Relaxed structures from a DFT study of N on O's site in amorphous In-Ga oxide (In:Ga = 3:1)

They can include metastable forms and reference structures, such as a clean host or a free molecule. Learned potentials proposed many of the starting structures, and made any amorphous part.

A periodic cell (Ga18In54NO107, charge +1), relaxed in r2SCAN:
180
Lattice="13.3577 0 0 0 13.3577 0 0 0 13.3577" pbc="T T T"
O 8.813 2.285 0.132
In 8.389 6.698 0.056
In 1.03 8.689 0.075
Ga 11.614 10.304 0.054
In 13.292 4.635 0.238
O 0.093 10.518 0.213
O 11.615 8.51 0.506
O 6.453 5.854 0.633
O 11.611 5.873 0.565
O 8.216 8.656 0.628
O 2.754 10.121 0.698
Ga 11.415 13.172 0.822
O 11.765 3.022 0.886
O 3.545 2.37 1.015
O 10.602 11.504 0.97
In 10.133 4.338 1.084
O 13.148 0.004 1.307
In 1.323 1.571 1.333
Ga 4.314 9.25 1.265
In 1.328 11.807 1.369
O 6.535 2.98 1.626
In 6.536 11.803 1.577
O 1.36 4.429 1.696
O 4.83 12.955 1.667
In 2.587 6.09 1.844
O 1.06 7.603 1.786
In 8.257 1.807 2.024
O 9.386 6.121 2.025
O 4.025 7.631 2.095
O 10.354 0.522 2.203
Ga 4.801 3.041 2.208
In 11.442 7.155 2.263
O 5.527 10.132 2.265
Ga 8.277 8.895 2.412
O 7.704 13.293 2.535
In 5.674 6.413 2.567
O 4.317 4.761 2.741
O 2.167 0.193 2.817
O 9.529 3.251 2.842
In 11.482 2.147 2.866
O 8.008 10.653 2.878
In 9.676 11.968 2.942
O 0.186 2.233 3.134
O 0.849 10.756 3.195
O 9.867 8.384 3.288
O 12.088 5.35 3.424
N 7.17 7.643 3.427
In 1.096 8.693 3.478
In 4.124 0.057 3.554
In 0.557 4.25 3.651
O 4.8 2.045 3.801
O 11.166 10.869 3.802
O 1.821 5.937 3.99
O 12.497 8.072 3.971
In 8.913 6.548 4.136
In 6.223 10.369 4.307
Ga 12.856 11.322 4.327
Ga 7.358 0.092 4.399
O 6.539 8.312 4.544
O 5.802 12.5 4.467
O 12.891 13.113 4.512
In 1.283 0.965 4.605
O 7.506 1.933 4.713
O 2.108 3.135 4.826
In 3.415 4.829 4.807
O 7.785 4.92 4.845
O 4.693 6.504 4.846
O 4.191 10.12 4.794
O 8.889 12.618 4.847
O 10.903 2.204 4.876
In 9.158 3.328 5.036
In 10.882 9.165 5.024
Ga 5.801 2.455 5.318
In 12.529 6.354 5.268
O 1.937 8.6 5.269
O 3.061 13.346 5.521
O 10.521 6.978 5.607
In 3.931 8.228 5.698
O 5.148 4.047 5.938
O 12.709 10.265 5.911
In 11.777 0.694 5.984
O 13.036 4.467 6.036
O 7.417 10.459 6.047
In 6.316 5.95 6.068
In 3.676 11.406 6.213
Ga 8.885 11.608 6.412
O 0.45 1.388 6.509
O 7.919 7.202 6.544
O 9.97 10.059 6.674
O 5.627 1.332 6.753
In 1.356 3.278 6.834
O 9.768 4.348 6.827
In 0.884 9.248 6.947
O 10.556 12.648 6.901
O 2.516 5.123 7.015
Ga 7.256 8.907 7.011
O 0 7.26 7.083
O 5.399 8.77 7.124
O 2.15 10.79 7.447
In 3.681 0.768 7.514
In 11.655 3.817 7.532
In 9.579 6.337 7.463
O 4.822 12.316 7.621
O 11.245 1.805 7.713
Ga 1.643 6.541 7.744
O 2.79 7.951 7.677
In 11.52 10.994 7.823
O 8.017 12.636 7.775
O 3.069 2.646 7.901
O 5.354 6.086 7.935
Ga 6.783 0.629 8.016
In 4.314 4.306 8.033
O 13.142 12.407 8.095
O 8.186 1.896 8.214
In 9.716 0.453 8.536
O 0.12 3.146 8.561
O 10.345 7.746 8.742
In 13.005 1.033 8.815
O 7.79 8.976 8.773
O 12.906 9.628 8.779
Ga 1.376 11.795 8.752
In 4.602 7.947 8.889
O 5.752 3.354 9.121
O 2.523 13.214 9.076
In 7.786 3.655 9.208
O 11.74 5.265 9.156
In 12.335 7.465 9.177
O 8.794 5.435 9.435
O 9.988 11.414 9.408
O 0.937 6.473 9.471
In 4.903 11.711 9.568
O 5.901 0.404 9.667
Ga 8.434 10.473 9.676
O 11.31 0.292 9.828
O 4.266 9.773 9.872
In 0.329 4.477 10.081
In 8.813 7.615 10.244
O 6.821 11.153 10.328
O 1.14 11.293 10.541
O 4.184 6.802 10.569
O 0.402 1.204 10.746
Ga 13.046 10.143 10.674
In 5.425 2.2 10.82
O 10.455 2.732 10.901
O 2.21 4.518 10.885
In 10.402 4.806 10.905
Ga 10.663 12.472 11.034
O 8.929 0.054 11.07
O 7.629 2.75 11.103
O 12.521 8.418 11.101
In 2.086 0.07 11.189
O 8.835 9.49 11.214
In 2.216 6.605 11.332
O 3.977 12.134 11.511
In 6.994 12.832 11.535
O 3.501 1.704 11.565
O 10.301 6.777 11.633
O 2.014 8.674 11.647
O 11.635 11.001 11.64
O 12.407 4.238 11.685
O 7.176 7.264 11.656
Ga 9.168 1.773 11.761
In 3.501 10.078 11.803
In 12.35 2.083 12.031
O 5.223 4.018 12.101
In 5.258 6.278 12.26
In 7.076 9.455 12.34
O 11.093 0.452 12.509
O 6.078 1.011 12.546
Ga 11.908 7.235 12.492
In 3.022 3.583 12.57
O 0.399 6.586 12.606
O 8.901 4.793 12.77
O 5.052 8.983 12.888
O 0.94 2.744 13.02
In 7.075 3.651 13.06
O 7.134 11.432 13.061
O 3.275 5.782 13.159
In 4.198 0.479 13.285
O 2.151 13.26 13.353

A periodic cell (Ga18In54NO107, charge +1), relaxed in HSE06:
180
Lattice="13.3577 0 0 0 13.3577 0 0 0 13.3577" pbc="T T T"
Ga 11.607 10.295 0.044
O 8.798 2.26 0.13
In 8.349 6.673 0.091
In 1.053 8.699 0.061
In 13.294 4.647 0.234
O 0.085 10.499 0.195
O 11.591 8.506 0.499
O 6.432 5.854 0.65
O 11.622 5.879 0.581
O 8.207 8.627 0.643
O 2.758 10.141 0.685
Ga 11.429 13.159 0.821
O 11.759 3.036 0.898
O 3.559 2.389 1.023
O 10.612 11.5 0.967
In 10.148 4.356 1.104
In 1.308 1.537 1.331
Ga 4.318 9.285 1.268
In 1.329 11.78 1.337
O 13.166 13.328 1.303
O 6.543 2.966 1.624
In 6.53 11.813 1.582
O 1.364 4.486 1.674
O 4.843 12.985 1.666
In 2.605 6.12 1.836
O 1.119 7.654 1.784
In 8.271 1.81 2.018
O 9.398 6.121 2.051
O 4.053 7.644 2.061
O 10.383 0.513 2.204
Ga 4.817 3.058 2.217
In 11.43 7.158 2.265
O 5.487 10.187 2.302
Ga 8.28 8.901 2.421
O 7.715 13.306 2.522
In 5.676 6.441 2.569
O 2.182 0.219 2.816
O 9.532 3.244 2.839
O 4.349 4.779 2.755
In 11.484 2.147 2.87
O 8.003 10.659 2.859
In 9.676 11.966 2.929
O 0.186 2.255 3.113
O 0.846 10.753 3.175
O 9.867 8.39 3.288
O 12.116 5.355 3.431
N 7.169 7.656 3.432
In 4.131 0.074 3.549
In 1.083 8.697 3.492
In 0.587 4.276 3.617
O 4.813 2.049 3.803
O 11.169 10.875 3.777
O 1.858 5.95 3.964
O 12.495 8.058 3.965
In 8.901 6.565 4.143
In 6.218 10.387 4.332
Ga 12.854 11.333 4.299
Ga 7.365 0.101 4.382
O 5.809 12.516 4.441
O 6.563 8.337 4.529
O 12.908 13.115 4.516
In 1.281 0.989 4.58
O 7.508 1.93 4.752
O 2.106 3.176 4.805
In 3.427 4.849 4.801
O 8.869 12.586 4.82
O 10.886 2.177 4.866
O 7.812 4.933 4.868
O 4.699 6.524 4.877
O 4.216 10.119 4.873
In 9.167 3.331 5.032
In 10.887 9.182 5.003
Ga 5.795 2.438 5.335
In 12.495 6.346 5.273
O 1.939 8.639 5.275
O 3.051 13.354 5.507
O 10.51 7.002 5.596
In 3.922 8.232 5.737
O 5.159 4.047 5.923
O 12.699 10.268 5.878
In 11.806 0.702 5.987
O 13.044 4.498 6.065
In 6.316 5.953 6.076
O 7.393 10.462 6.083
In 3.57 11.418 6.205
Ga 8.865 11.62 6.404
O 0.455 1.424 6.457
O 7.919 7.194 6.544
O 9.968 10.081 6.638
O 5.604 1.325 6.777
In 1.359 3.291 6.814
O 9.833 4.373 6.782
In 0.838 9.245 6.931
O 10.542 12.672 6.871
O 2.524 5.126 7.017
Ga 7.262 8.895 7.027
O 0.004 7.262 7.083
O 5.423 8.687 7.147
In 9.573 6.327 7.445
In 3.644 0.76 7.525
In 11.682 3.817 7.536
O 2.079 10.786 7.452
O 11.275 1.815 7.707
Ga 1.645 6.539 7.743
O 2.807 7.933 7.68
O 4.688 12.291 7.653
O 8.02 12.7 7.737
In 11.489 11.014 7.798
O 3.077 2.651 7.853
Ga 6.794 0.685 8.036
In 4.332 4.274 8.001
O 5.389 6.028 7.957
O 13.08 12.436 8.064
O 8.194 1.94 8.248
In 9.725 0.485 8.485
O 0.149 3.13 8.563
Ga 1.307 11.82 8.731
O 10.346 7.682 8.754
O 7.831 8.952 8.777
O 12.846 9.628 8.75
In 13.008 1.037 8.851
In 4.609 7.888 8.898
O 2.334 13.327 9.022
O 5.73 3.333 9.152
O 11.766 5.239 9.164
In 12.338 7.451 9.176
In 7.746 3.668 9.264
O 8.803 5.404 9.439
O 9.987 11.405 9.398
O 0.941 6.457 9.468
In 4.967 11.649 9.549
O 5.908 0.389 9.664
Ga 8.466 10.436 9.692
O 11.27 0.313 9.813
O 4.352 9.716 9.879
In 0.341 4.463 10.073
In 8.819 7.577 10.261
O 6.868 11.164 10.315
O 1.077 11.292 10.5
O 4.191 6.768 10.586
Ga 12.99 10.149 10.639
O 0.372 1.186 10.787
In 5.413 2.166 10.834
O 2.184 4.514 10.934
In 10.437 4.797 10.889
O 10.464 2.744 10.951
Ga 10.66 12.49 11.028
O 8.934 0.041 11.127
O 7.623 2.731 11.125
O 12.531 8.414 11.084
In 2.084 0.069 11.169
O 8.828 9.447 11.227
In 2.221 6.59 11.345
O 3.919 12.104 11.4
In 7.009 12.815 11.544
O 3.49 1.704 11.577
O 10.332 6.742 11.615
O 11.603 10.998 11.631
O 12.436 4.234 11.687
O 7.179 7.23 11.675
O 2.068 8.648 11.665
Ga 9.174 1.767 11.769
In 3.535 10.06 11.775
In 12.355 2.095 12.064
O 5.241 3.989 12.118
In 5.264 6.211 12.252
In 7.094 9.439 12.367
O 11.126 0.45 12.513
O 6.045 0.966 12.526
Ga 11.913 7.239 12.493
In 3.013 3.577 12.594
O 0.401 6.608 12.618
O 8.892 4.789 12.822
O 5.075 9.058 12.903
O 0.939 2.739 13.059
In 7.088 3.627 13.069
O 7.116 11.42 13.069
O 3.292 5.764 13.162
In 4.18 0.513 13.311
O 2.165 13.244 13.341

A periodic cell (Ga18In54NO107, net moment 1 μB), relaxed in r2SCAN:
180
Lattice="13.3577 0 0 0 13.3577 0 0 0 13.3577" pbc="T T T"
O 2.173 13.315 0.032
O 8.768 2.309 0.103
In 8.345 6.763 0.055
In 1.005 8.689 0.111
Ga 11.672 10.359 0.064
In 13.273 4.644 0.238
O 0.148 10.558 0.258
O 11.595 5.916 0.529
O 11.687 8.543 0.475
O 8.316 8.769 0.497
O 6.447 6.008 0.716
O 2.795 10.089 0.705
O 11.737 3.105 0.907
Ga 11.498 13.219 0.882
In 10.097 4.413 1.048
O 10.667 11.55 0.995
O 3.553 2.44 1.052
Ga 4.351 9.18 1.247
O 13.22 0.012 1.402
In 1.332 1.628 1.372
In 1.392 11.84 1.402
O 6.513 3.058 1.573
In 6.532 11.913 1.579
O 1.349 4.485 1.706
O 4.852 13.083 1.719
O 1.131 7.615 1.816
In 2.669 6.096 1.869
O 9.401 6.254 1.996
In 8.205 1.92 2.059
O 4.142 7.599 2.14
O 10.408 0.601 2.216
In 11.45 7.188 2.234
O 5.525 10.189 2.17
Ga 4.83 3.062 2.282
Ga 8.353 9.062 2.263
O 7.74 0.009 2.527
O 9.488 3.381 2.832
O 4.359 4.798 2.775
In 5.83 6.394 2.79
O 8.048 10.795 2.756
O 2.218 0.268 2.869
In 11.437 2.293 2.894
In 9.69 12.09 2.953
O 0.151 2.295 3.151
O 0.882 10.776 3.218
N 6.999 8.159 3.331
O 9.837 8.498 3.264
O 12.08 5.401 3.404
In 1.097 8.696 3.509
In 4.183 0.194 3.636
In 0.568 4.315 3.677
O 11.172 10.964 3.822
O 4.921 2.136 3.905
O 1.904 5.965 3.992
O 12.481 8.098 3.952
In 8.856 6.781 4.102
In 6.282 10.155 4.156
O 7.461 5.293 4.256
Ga 12.887 11.384 4.324
Ga 7.304 0.094 4.381
O 5.806 12.388 4.423
O 7.54 1.936 4.535
O 12.879 13.167 4.539
In 1.271 1.001 4.619
O 2.099 3.131 4.808
In 3.45 4.831 4.784
O 4.316 9.966 4.825
O 10.781 2.272 4.874
O 4.836 6.549 4.901
O 8.819 12.603 4.897
In 9.009 3.472 5.029
In 10.919 9.255 5.015
In 12.357 6.357 5.287
O 1.946 8.611 5.294
Ga 6.058 2.61 5.555
O 10.436 7.197 5.575
O 3.104 13.316 5.566
In 3.893 8.14 5.81
O 7.538 10.19 5.817
In 11.688 0.781 5.946
O 12.752 10.321 5.903
O 4.896 3.995 6.013
O 13.096 4.512 5.963
In 6.357 5.666 6.167
In 3.887 11.382 6.177
O 10.109 4.683 6.383
O 7.819 7.196 6.408
Ga 8.877 11.504 6.381
O 0.387 1.432 6.506
O 7.433 3.778 6.565
O 5.754 1.205 6.702
O 10.045 10.088 6.716
In 1.372 3.289 6.809
O 10.553 12.686 6.9
Ga 7.194 8.87 7.044
In 0.918 9.304 6.958
O 2.457 5.145 7.061
O 13.299 7.299 7.064
O 5.353 8.855 7.195
In 9.503 6.375 7.43
O 2.262 10.831 7.387
In 3.784 0.792 7.475
In 11.68 3.854 7.453
O 5.003 12.304 7.631
O 11.198 1.865 7.73
Ga 1.561 6.559 7.738
O 2.734 7.962 7.721
In 11.589 11.066 7.823
O 3.017 2.598 7.932
O 5.254 6.129 7.946
O 7.968 12.193 7.897
Ga 6.739 0.266 8.006
In 4.194 4.344 8.114
O 13.247 12.439 8.105
O 8.144 1.52 8.278
O 0.117 3.199 8.524
In 9.775 0.35 8.611
O 10.31 7.757 8.707
O 7.825 9.046 8.734
Ga 1.489 11.808 8.731
In 13.027 1.083 8.758
In 7.691 3.498 8.777
O 12.948 9.653 8.76
In 4.559 7.973 8.942
O 5.65 3.296 9.058
O 11.732 5.278 9.097
In 12.302 7.476 9.14
O 2.773 13.105 9.118
O 8.806 5.237 9.201
O 10.06 11.512 9.427
O 0.9 6.503 9.478
Ga 8.378 10.663 9.536
In 4.775 11.769 9.632
O 5.89 0.353 9.71
O 11.407 0.337 9.875
O 4.18 9.811 9.899
In 0.321 4.5 10.07
In 8.879 7.786 10.26
O 6.742 11.146 10.361
O 1.192 11.312 10.519
O 4.166 6.862 10.633
O 0.499 1.268 10.672
Ga 13.118 10.13 10.664
In 5.453 2.233 10.796
In 10.318 4.793 10.771
O 10.472 2.731 10.933
O 2.22 4.549 10.863
O 7.629 2.817 10.952
O 12.483 8.424 11.05
O 8.978 0.063 11.129
O 8.843 9.677 11.117
Ga 10.754 12.51 11.094
In 2.121 0.094 11.212
In 2.188 6.638 11.339
O 10.313 6.766 11.54
In 7 12.866 11.524
O 3.528 1.745 11.582
O 7.218 7.353 11.612
O 1.931 8.723 11.642
O 11.714 11.004 11.64
O 3.956 12.147 11.618
Ga 9.084 1.846 11.697
O 12.396 4.266 11.659
In 3.467 10.084 11.854
In 12.372 2.098 11.954
O 5.223 4.099 12.09
In 7.074 9.553 12.24
In 5.245 6.409 12.35
Ga 11.9 7.238 12.447
O 11.256 0.422 12.535
O 6.104 1.075 12.536
In 3.044 3.631 12.57
O 0.391 6.609 12.609
O 8.852 4.856 12.752
O 5.062 8.912 12.853
O 0.934 2.765 13.025
In 7.065 3.667 12.989
O 7.066 11.484 13.057
O 3.256 5.827 13.163
In 4.22 0.564 13.319

A periodic cell (Ga18In54NO107, net moment 1 μB), relaxed in HSE06:
180
Lattice="13.3577 0 0 0 13.3577 0 0 0 13.3577" pbc="T T T"
Ga 11.649 10.322 0.029
O 2.232 13.282 -0.001
O 8.749 2.317 0.136
In 1.037 8.679 0.058
In 13.271 4.652 0.243
In 8.26 6.739 0.186
O 0.13 10.51 0.176
O 11.616 8.524 0.471
O 11.599 5.912 0.55
O 8.29 8.738 0.568
O 2.802 10.123 0.659
O 6.368 6.046 0.779
O 11.728 3.122 0.937
Ga 11.548 13.178 0.876
O 10.686 11.534 0.97
O 3.56 2.469 1.051
In 10.105 4.419 1.103
Ga 4.35 9.226 1.253
In 1.407 11.77 1.315
In 1.345 1.571 1.366
O 13.28 13.303 1.369
O 6.486 3.089 1.568
In 6.546 11.934 1.557
O 1.347 4.538 1.688
O 4.91 13.154 1.71
O 1.156 7.661 1.789
In 2.663 6.131 1.863
In 8.157 1.976 2.083
O 9.417 6.238 2.063
O 4.106 7.651 2.148
O 10.496 0.559 2.218
In 11.437 7.184 2.242
O 5.469 10.278 2.199
Ga 4.811 3.121 2.296
Ga 8.328 9.089 2.326
O 7.773 0.044 2.484
O 8.048 10.838 2.727
O 4.31 4.837 2.797
In 5.776 6.458 2.842
O 2.264 0.315 2.865
In 11.442 2.268 2.9
O 9.487 3.358 2.898
In 9.722 12.081 2.92
O 0.157 2.29 3.121
O 0.886 10.749 3.16
O 9.794 8.486 3.308
O 12.102 5.399 3.413
N 6.92 8.251 3.357
In 1.098 8.681 3.505
In 4.215 0.225 3.622
In 0.575 4.313 3.635
O 11.191 10.934 3.772
O 4.943 2.161 3.895
O 12.477 8.089 3.932
O 1.849 5.997 3.99
In 8.852 6.759 4.134
O 7.297 5.453 4.179
In 6.233 10.224 4.181
Ga 7.347 0.081 4.334
Ga 12.898 11.361 4.274
O 5.829 12.429 4.391
O 12.941 13.132 4.538
In 1.291 1.021 4.588
O 7.547 1.914 4.57
O 2.082 3.181 4.792
In 3.405 4.89 4.799
O 8.851 12.582 4.832
O 10.833 2.199 4.888
O 4.758 6.594 4.936
O 4.293 10.018 4.885
In 10.918 9.252 4.997
In 9.078 3.32 5.14
In 12.405 6.359 5.273
O 1.926 8.655 5.3
Ga 6.04 2.629 5.538
O 3.102 13.353 5.541
O 10.468 7.155 5.563
In 3.869 8.195 5.838
O 7.49 10.223 5.849
O 12.727 10.308 5.867
In 11.786 0.734 5.966
O 4.89 4.031 5.973
O 13.094 4.525 5.996
In 6.337 5.704 6.128
In 3.728 11.419 6.177
Ga 8.848 11.53 6.344
O 10.088 4.627 6.447
O 7.854 7.186 6.391
O 0.431 1.44 6.468
O 7.429 3.809 6.514
O 5.71 1.269 6.742
O 10.012 10.096 6.667
In 1.378 3.292 6.799
O 10.567 12.68 6.854
Ga 7.218 8.858 7.043
In 0.854 9.295 6.951
O 2.458 5.149 7.074
O 13.309 7.298 7.076
O 5.389 8.769 7.201
In 9.533 6.379 7.408
O 2.163 10.823 7.402
In 3.744 0.788 7.493
In 11.714 3.831 7.453
O 4.858 12.298 7.627
O 11.237 1.849 7.71
O 2.754 7.951 7.732
O 7.985 12.423 7.75
Ga 1.569 6.565 7.751
In 11.537 11.056 7.795
O 3.038 2.622 7.893
Ga 6.784 0.446 8.01
O 5.322 6.07 7.966
In 4.229 4.32 8.061
O 13.163 12.456 8.087
O 8.196 1.663 8.327
In 9.751 0.342 8.524
O 0.146 3.159 8.533
O 10.317 7.71 8.729
O 7.857 8.965 8.741
O 12.864 9.648 8.739
Ga 1.408 11.838 8.722
In 13.006 1.071 8.813
In 7.672 3.602 8.807
In 4.59 7.899 8.938
O 5.661 3.308 9.086
O 11.758 5.233 9.091
O 2.582 13.222 9.06
O 8.804 5.31 9.249
In 12.298 7.464 9.177
O 10.004 11.485 9.396
O 0.895 6.481 9.484
Ga 8.466 10.495 9.631
In 4.906 11.681 9.572
O 5.918 0.351 9.687
O 11.326 0.334 9.839
O 4.317 9.739 9.896
In 0.348 4.473 10.056
In 8.842 7.605 10.274
O 6.852 11.146 10.312
O 1.129 11.293 10.484
O 4.187 6.805 10.632
Ga 13.036 10.165 10.63
O 0.462 1.222 10.721
In 5.472 2.222 10.803
In 10.405 4.759 10.755
O 2.202 4.533 10.908
O 10.488 2.736 11.017
O 7.634 2.85 10.986
O 12.526 8.439 11.068
Ga 10.73 12.558 11.111
In 2.161 0.102 11.176
O 8.978 0.07 11.221
O 8.847 9.497 11.166
In 2.207 6.607 11.342
O 10.403 6.698 11.474
O 3.948 12.104 11.458
In 7.015 12.837 11.51
O 3.544 1.757 11.588
O 11.633 11.005 11.614
Ga 9.071 1.861 11.729
O 12.451 4.245 11.659
O 7.21 7.277 11.678
O 2.043 8.665 11.654
In 3.527 10.062 11.807
In 12.402 2.105 12.013
O 5.236 4.085 12.113
In 7.096 9.489 12.302
In 5.239 6.357 12.357
O 11.314 0.417 12.544
O 6.1 1.034 12.501
Ga 11.905 7.232 12.458
In 3.047 3.632 12.592
O 0.391 6.618 12.611
O 8.83 4.886 12.861
O 5.082 8.947 12.875
In 7.077 3.672 12.996
O 7.028 11.447 13.033
O 0.931 2.747 13.073
O 3.261 5.811 13.169
In 4.233 0.624 13.341

A periodic cell (Ga18In54NO107, charge -1), relaxed in r2SCAN:
180
Lattice="13.3577 0 0 0 13.3577 0 0 0 13.3577" pbc="T T T"
In 8.339 6.755 0.026
Ga 11.663 10.363 0.047
O 2.168 13.335 0.044
O 8.756 2.253 0.094
In 0.953 8.71 0.128
In 13.259 4.64 0.246
O 0.131 10.6 0.254
O 8.334 8.772 0.444
O 11.591 5.921 0.532
O 11.745 8.549 0.451
O 6.421 6.045 0.677
O 2.748 10.131 0.68
O 11.729 3.098 0.885
Ga 11.495 13.212 0.892
O 10.654 11.546 0.983
O 3.557 2.479 1.054
In 10.086 4.424 1.051
Ga 4.315 9.251 1.231
O 13.215 0.026 1.419
In 1.329 1.645 1.386
In 1.385 11.851 1.412
O 6.537 3.057 1.567
In 6.508 11.915 1.609
O 1.333 4.483 1.714
O 4.901 13.193 1.728
O 1.094 7.608 1.813
In 2.648 6.101 1.852
O 9.366 6.252 1.959
In 8.213 1.898 2.069
O 4.054 7.671 2.114
O 10.412 0.583 2.233
In 11.419 7.186 2.24
Ga 8.357 8.997 2.227
O 5.391 10.296 2.213
Ga 4.856 3.1 2.273
O 7.75 13.343 2.548
O 4.399 4.854 2.735
In 5.775 6.561 2.711
O 8.026 10.745 2.728
O 9.506 3.354 2.798
O 2.229 0.283 2.872
In 11.436 2.297 2.888
In 9.661 12.057 2.942
O 9.936 8.535 3.15
O 0.15 2.309 3.163
O 0.881 10.753 3.217
O 12.059 5.375 3.403
N 7.122 8.057 3.36
In 1.092 8.658 3.529
In 4.202 0.235 3.644
In 0.568 4.336 3.7
O 11.182 11.001 3.83
O 4.921 2.19 3.908
O 1.948 5.958 3.973
O 12.489 8.053 3.989
In 8.745 6.871 4.107
In 6.314 9.976 4.097
Ga 12.903 11.391 4.326
Ga 7.291 0.073 4.404
O 7.666 5.143 4.424
O 5.778 12.39 4.45
O 12.903 13.172 4.549
In 1.285 1.01 4.624
O 7.556 1.918 4.553
In 3.5 4.816 4.744
O 2.114 3.138 4.806
O 4.361 9.903 4.838
O 10.78 2.298 4.876
O 4.878 6.544 4.894
O 8.804 12.567 4.9
In 9.018 3.533 5.023
In 10.922 9.255 4.964
In 12.233 6.31 5.311
O 1.968 8.585 5.299
Ga 6.102 2.607 5.583
O 10.36 7.243 5.567
O 3.117 13.315 5.566
In 3.909 8.104 5.844
O 7.505 10.171 5.823
In 11.687 0.796 5.932
O 12.77 10.322 5.897
O 4.918 3.99 6.017
O 13.107 4.513 5.966
In 3.98 11.379 6.137
In 6.389 5.631 6.175
O 10.191 4.726 6.385
Ga 8.856 11.462 6.371
O 0.393 1.442 6.51
O 7.771 7.179 6.53
O 7.447 3.728 6.647
O 5.758 1.199 6.716
O 10.061 10.082 6.687
In 1.383 3.296 6.807
In 0.942 9.306 6.947
O 10.565 12.688 6.882
O 2.456 5.149 7.053
O 13.276 7.291 7.058
Ga 7.169 8.873 7.076
O 5.328 8.891 7.242
O 2.3 10.847 7.346
In 9.481 6.366 7.447
In 3.784 0.786 7.465
In 11.696 3.849 7.483
O 5.025 12.304 7.642
O 11.209 1.861 7.733
Ga 1.539 6.552 7.721
O 2.708 7.963 7.734
In 11.605 11.062 7.788
O 3.025 2.597 7.928
O 5.208 6.151 7.92
O 7.964 12.144 7.908
Ga 6.732 0.227 8.013
In 4.192 4.351 8.105
O 13.264 12.434 8.103
O 8.143 1.464 8.3
O 0.133 3.198 8.534
In 9.798 0.331 8.599
O 10.306 7.746 8.717
O 7.835 9.082 8.748
O 12.963 9.652 8.743
Ga 1.515 11.797 8.705
In 13.04 1.076 8.758
In 7.699 3.451 8.796
In 4.532 7.982 8.956
O 5.644 3.323 9.076
O 11.744 5.276 9.123
In 12.306 7.471 9.115
O 2.78 13.108 9.114
O 8.829 5.182 9.201
O 10.079 11.517 9.406
O 0.903 6.501 9.473
Ga 8.366 10.711 9.522
In 4.76 11.774 9.641
O 5.879 0.352 9.718
O 11.418 0.341 9.881
O 4.136 9.825 9.903
In 0.316 4.505 10.082
In 8.898 7.851 10.275
O 6.722 11.161 10.371
O 1.208 11.301 10.501
O 4.144 6.877 10.644
Ga 13.134 10.111 10.647
O 0.498 1.267 10.679
In 5.427 2.23 10.782
In 10.301 4.79 10.783
O 10.476 2.721 10.937
O 7.632 2.777 10.942
O 2.219 4.556 10.863
O 12.466 8.411 11.024
O 8.982 0.033 11.133
O 8.842 9.743 11.12
Ga 10.764 12.496 11.083
In 2.117 0.093 11.216
In 2.167 6.648 11.347
In 6.99 12.88 11.54
O 3.51 1.755 11.581
O 10.284 6.772 11.565
O 7.213 7.378 11.578
O 11.723 10.988 11.617
O 3.935 12.166 11.622
Ga 9.098 1.816 11.692
O 12.386 4.263 11.666
O 1.884 8.734 11.653
In 3.419 10.106 11.851
In 12.366 2.096 11.966
O 5.226 4.096 12.083
In 7.063 9.577 12.239
In 5.246 6.384 12.322
Ga 11.897 7.23 12.436
O 11.266 0.404 12.538
O 6.088 1.103 12.527
In 3.035 3.641 12.573
O 0.381 6.596 12.601
O 8.839 4.826 12.735
O 5.041 8.975 12.85
O 0.933 2.768 13.027
In 7.069 3.611 12.968
O 7.034 11.505 13.075
O 3.247 5.825 13.156
In 4.21 0.595 13.327
